Relaxed crystal structures

CsPbSb (Imm2), relaxed in r2SCAN:
{"group": "Imm2", "cell": {"a": 7.182, "b": 7.167, "c": 10.085}, "sites": [["Cs", "2a", 0, 0, 0], ["Cs", "2b", 0, 0.5, 0.2515], ["Pb", "4c", 0.2189, 0, 0.3943], ["Sb", "4d", 0, 0.1996, 0.6085]]}

CsBaSb (F-43m), relaxed in r2SCAN:
{"group": "F-43m", "cell": {"a": 8.588}, "sites": [["Sb", "4a", 0, 0, 0], ["Ba", "4c", 0.25, 0.25, 0.25], ["Cs", "4d", 0.75, 0.75, 0.75]]}
